Relaxed structures: Fm-3m BaO(100) on I-42d CuAlS2(110)

8 cells of BaO(100) on 3 of CuAlS2(110), with [01-1] along [1-10]; the film is strained by +0.4% and −4.3% in the plane and +1.5% along its normal. The learned potential PET-MAD placed the film on the substrate, for up to three pairs of terminations. DFT then relaxed up to 6 Å on each side of the interface, with the rest of the substrate held and the rest of the film rigid, and the same atoms of each slab alone.

The interface (30 Al, 56 Ba, 30 Cu, 56 O and 60 S atoms), relaxed in r2SCAN+rVV10:
232
Lattice="4.3384 6.0726 0 -14.9192 6.0726 0 0 0 50.4" pbc="T T F"
S -7.417 5.329 6.697
S -0.998 5.329 6.697
S -9.498 11.401 6.697
S -3.199 2.352 7.07
S -11.699 8.424 7.07
S -5.279 8.424 7.07
Al -7.75 3.421 7.618
Al -1.33 3.421 7.618
Cu -12.054 6.247 7.608
Cu -5.635 6.247 7.608
Cu 0.784 6.247 7.608
Al -9.831 9.493 7.618
Cu -8.305 5.835 8.718
Cu -1.885 5.835 8.718
Cu -10.386 11.908 8.718
S 0.036 2.184 8.878
Al -4.29 3.019 8.899
Al 2.129 3.019 8.899
S -8.464 8.257 8.878
S -2.045 8.257 8.878
Al -6.371 9.092 8.899
S -10.584 5.283 8.97
S -4.165 5.283 8.97
S 2.254 5.283 8.97
Cu -1.04 3.022 10.724
Cu -9.54 9.095 10.724
Cu -3.121 9.095 10.724
S -3.208 2.269 10.765
S -7.402 5.323 10.794
S -0.983 5.323 10.794
Al -11.686 6.083 10.765
Al -5.267 6.083 10.765
Al 1.153 6.083 10.765
S -11.708 8.342 10.765
S -5.289 8.342 10.765
S -9.483 11.396 10.794
Al 0 0 12.637
Cu -4.25 3.036 12.637
Cu 2.169 3.036 12.637
S -10.633 5.333 12.613
S -4.214 5.333 12.613
S 2.205 5.333 12.613
Al -8.5 6.073 12.637
Al -2.081 6.073 12.637
Cu -6.331 9.109 12.637
S 0.008 2.257 12.662
S -8.492 8.33 12.662
S -2.073 8.33 12.662
S -3.173 2.297 14.528
Al -7.46 3.036 14.503
Al -1.04 3.036 14.503
S -7.452 5.293 14.478
S -1.033 5.293 14.478
Cu -11.71 6.073 14.503
Cu -5.29 6.073 14.503
Cu 1.129 6.073 14.503
S -11.673 8.37 14.528
S -5.254 8.37 14.528
Al -9.54 9.109 14.503
S -9.533 11.366 14.478
S 0.036 2.297 16.344
S -8.464 8.37 16.344
S -2.044 8.37 16.344
Cu 0 0 16.369
Al -4.25 3.036 16.369
Al 2.169 3.036 16.369
S -10.661 5.293 16.393
S -4.242 5.293 16.393
S 2.177 5.294 16.393
Cu -8.5 6.073 16.369
Cu -2.081 6.073 16.369
Al -6.331 9.109 16.369
S -3.202 2.257 18.21
Cu -7.46 3.036 18.235
Cu -1.04 3.036 18.235
Al -11.71 6.073 18.235
Al -5.29 6.073 18.235
Al 1.129 6.073 18.235
S -11.702 8.33 18.21
S -5.283 8.33 18.21
Cu -9.54 9.109 18.235
S -7.423 5.333 18.259
S -1.004 5.333 18.259
S -9.504 11.406 18.259
S -10.608 5.279 20.043
S 2.227 5.317 20.044
S 0.03 2.27 20.094
S -4.193 5.33 20.084
Al -14.908 6.082 20.098
Al -8.506 6.082 20.095
Al -2.049 6.07 20.097
S -8.48 8.33 20.095
S -2.105 8.334 20.14
Cu -12.724 9.093 20.145
Cu -4.256 3.011 20.19
Cu -6.29 9.042 20.206
S -7.406 5.235 21.915
S -0.934 5.305 21.902
Cu -11.666 6.102 21.882
Al -9.59 9.112 21.915
S -9.493 11.373 21.902
S -3.065 2.213 21.99
Al -0.929 3.034 21.987
Cu 1.293 5.954 22.015
Al -3.281 9.05 21.965
Cu -5.184 5.935 22.102
S -11.699 8.377 22.058
S -5.355 8.274 22.186
Al -4.574 3.497 22.968
Cu -8.867 6.119 23.342
Cu -2.375 6.295 23.268
Cu 3.964 6.192 23.361
S -8.564 8.302 23.714
S 0.091 2.287 23.808
S -10.812 5.25 23.787
S -2.026 8.469 23.778
S 2.085 5.246 23.98
S -4.176 5.331 24.077
Al -12.596 9.076 24.084
Al -6.487 9.148 24.108
O -12.049 8.556 25.654
O -6.229 8.828 25.787
Ba -11.325 6.109 26.602
Ba -8.011 3.413 26.735
Ba -0.567 7.22 26.706
Ba -9.007 8.891 26.728
Ba -2.744 4.22 26.844
Ba -5.873 6.338 26.756
Ba 0.258 1.987 26.914
Ba 2.549 5.076 26.98
O -5.421 3.756 27.126
O -8.668 6.204 27.058
O -3.247 6.883 27.117
O -9.431 11.447 27.102
O -2.274 1.552 27.174
O -0.065 4.604 27.2
O -9.14 8.805 29.412
O -8.23 3.463 29.491
O 0.545 1.975 29.621
Ba -8.615 6.131 29.585
O -5.957 6.606 29.595
Ba -5.446 3.831 29.679
O -2.789 4.213 29.657
Ba -0.115 4.645 29.735
O 2.636 4.92 29.704
O -11.289 5.783 29.736
Ba -3.257 6.893 29.659
Ba -9.597 11.459 29.662
Ba -2.294 1.602 29.751
O -0.562 7.293 29.755
Ba -6.441 9.181 29.777
Ba -11.792 8.418 29.859
O -2.244 1.587 32.513
Ba 0.434 1.966 32.513
Ba -8.11 3.484 32.513
O -5.432 3.864 32.513
Ba -2.753 4.243 32.513
O -0.075 4.623 32.513
Ba 2.603 5.003 32.513
Ba -11.297 5.762 32.513
O -8.619 6.141 32.513
Ba -5.941 6.521 32.513
O -3.262 6.9 32.513
Ba -0.584 7.28 32.513
O -11.807 8.418 32.513
Ba -9.128 8.798 32.513
O -6.45 9.177 32.513
O -9.637 11.455 32.513
Ba -2.244 1.587 35.313
O 0.434 1.966 35.313
O -8.11 3.484 35.313
Ba -5.432 3.864 35.313
O -2.753 4.243 35.313
Ba -0.075 4.623 35.313
O 2.603 5.003 35.313
O -11.297 5.762 35.313
Ba -8.619 6.141 35.313
O -5.941 6.521 35.313
Ba -3.262 6.9 35.313
O -0.584 7.28 35.313
Ba -11.807 8.418 35.313
O -9.128 8.798 35.313
Ba -6.45 9.177 35.313
Ba -9.637 11.455 35.313
O -2.244 1.587 38.113
Ba 0.434 1.966 38.113
Ba -8.11 3.484 38.113
O -5.432 3.864 38.113
Ba -2.753 4.243 38.113
O -0.075 4.623 38.113
Ba 2.603 5.003 38.113
Ba -11.297 5.762 38.113
O -8.619 6.141 38.113
Ba -5.941 6.521 38.113
O -3.262 6.9 38.113
Ba -0.584 7.28 38.113
O -11.807 8.418 38.113
Ba -9.128 8.798 38.113
O -6.45 9.177 38.113
O -9.637 11.455 38.113
Ba -2.241 1.589 40.928
Ba -5.429 3.866 40.928
Ba -0.072 4.626 40.928
Ba -8.616 6.144 40.928
Ba -3.26 6.903 40.928
Ba -11.804 8.421 40.928
Ba -6.447 9.18 40.928
Ba -9.635 11.457 40.928
O 0.431 1.966 40.995
O -8.113 3.484 40.995
O -2.756 4.243 40.995
O 2.6 5.002 40.995
O -11.301 5.761 40.995
O -5.944 6.52 40.995
O -0.587 7.279 40.995
O -9.131 8.797 40.995
O -2.244 1.574 43.543
O -5.431 3.851 43.543
O -0.074 4.61 43.543
O -8.619 6.128 43.543
O -3.262 6.887 43.543
O -11.806 8.405 43.543
O -6.449 9.164 43.543
O -9.637 11.442 43.543
Ba 0.436 1.963 43.706
Ba -8.108 3.481 43.706
Ba -2.752 4.24 43.706
Ba 2.605 4.999 43.706
Ba -11.296 5.758 43.706
Ba -5.939 6.518 43.706
Ba -0.583 7.277 43.706
Ba -9.127 8.795 43.706

The strained slab of Fm-3m BaO(100) alone (56 Ba and 56 O atoms), relaxed in r2SCAN+rVV10:
112
Lattice="4.3384 6.0726 0 -14.9192 6.0726 0 0 0 30.24" pbc="T T F"
Ba 0.436 1.963 6.741
Ba -8.108 3.482 6.741
Ba -2.75 4.241 6.741
Ba 2.607 4.999 6.741
Ba -11.295 5.76 6.74
Ba -5.938 6.517 6.741
Ba -0.58 7.277 6.74
Ba -9.124 8.795 6.741
O -2.239 1.579 6.896
O -5.426 3.857 6.896
O -0.07 4.616 6.896
O -8.614 6.134 6.896
O -3.257 6.893 6.896
O -11.801 8.411 6.896
O -6.444 9.17 6.896
O -9.632 11.447 6.896
O 0.437 1.964 9.417
O -8.107 3.482 9.418
O -2.75 4.241 9.417
O 2.607 5 9.417
O -11.294 5.759 9.417
O -5.937 6.518 9.417
O -0.581 7.277 9.417
O -9.125 8.795 9.418
Ba -2.241 1.585 9.512
Ba -5.428 3.862 9.512
Ba -0.072 4.621 9.512
Ba -8.615 6.139 9.512
Ba -3.259 6.898 9.512
Ba -11.803 8.416 9.512
Ba -6.446 9.176 9.512
Ba -9.634 11.453 9.512
O -2.24 1.587 12.326
Ba 0.439 1.966 12.326
Ba -8.106 3.484 12.326
O -5.427 3.864 12.326
Ba -2.749 4.243 12.326
O -0.071 4.623 12.326
Ba 2.608 5.003 12.326
Ba -11.293 5.762 12.326
O -8.615 6.141 12.326
Ba -5.936 6.521 12.326
O -3.258 6.9 12.326
Ba -0.58 7.28 12.326
O -11.802 8.418 12.326
Ba -9.124 8.798 12.326
O -6.446 9.177 12.326
O -9.633 11.455 12.326
Ba -2.24 1.587 15.126
O 0.439 1.966 15.126
O -8.106 3.484 15.126
Ba -5.427 3.864 15.126
O -2.749 4.243 15.126
Ba -0.071 4.623 15.126
O 2.608 5.003 15.126
O -11.293 5.762 15.126
Ba -8.615 6.141 15.126
O -5.936 6.521 15.126
Ba -3.258 6.9 15.126
O -0.58 7.28 15.126
Ba -11.802 8.418 15.126
O -9.124 8.798 15.126
Ba -6.446 9.177 15.126
Ba -9.633 11.455 15.126
O -2.24 1.587 17.927
Ba 0.439 1.966 17.927
Ba -8.106 3.484 17.927
O -5.427 3.864 17.927
Ba -2.749 4.243 17.927
O -0.071 4.623 17.927
Ba 2.608 5.003 17.927
Ba -11.293 5.762 17.927
O -8.615 6.141 17.927
Ba -5.936 6.521 17.927
O -3.258 6.9 17.927
Ba -0.58 7.28 17.927
O -11.802 8.418 17.927
Ba -9.124 8.798 17.927
O -6.446 9.177 17.927
O -9.633 11.455 17.927
Ba -2.237 1.589 20.741
Ba -5.424 3.866 20.741
Ba -0.068 4.626 20.741
Ba -8.612 6.144 20.741
Ba -3.255 6.903 20.741
Ba -11.8 8.421 20.741
Ba -6.443 9.18 20.741
Ba -9.63 11.457 20.741
O 0.435 1.966 20.808
O -8.109 3.484 20.808
O -2.752 4.243 20.808
O 2.605 5.002 20.808
O -11.296 5.761 20.808
O -5.94 6.52 20.808
O -0.583 7.279 20.808
O -9.127 8.797 20.808
O -2.239 1.574 23.356
O -5.427 3.851 23.356
O -0.07 4.61 23.356
O -8.614 6.128 23.356
O -3.258 6.887 23.356
O -11.802 8.405 23.356
O -6.445 9.164 23.356
O -9.633 11.442 23.356
Ba 0.44 1.963 23.519
Ba -8.104 3.481 23.519
Ba -2.748 4.24 23.519
Ba 2.609 4.999 23.519
Ba -11.292 5.758 23.519
Ba -5.935 6.518 23.519
Ba -0.578 7.277 23.519
Ba -9.123 8.795 23.519
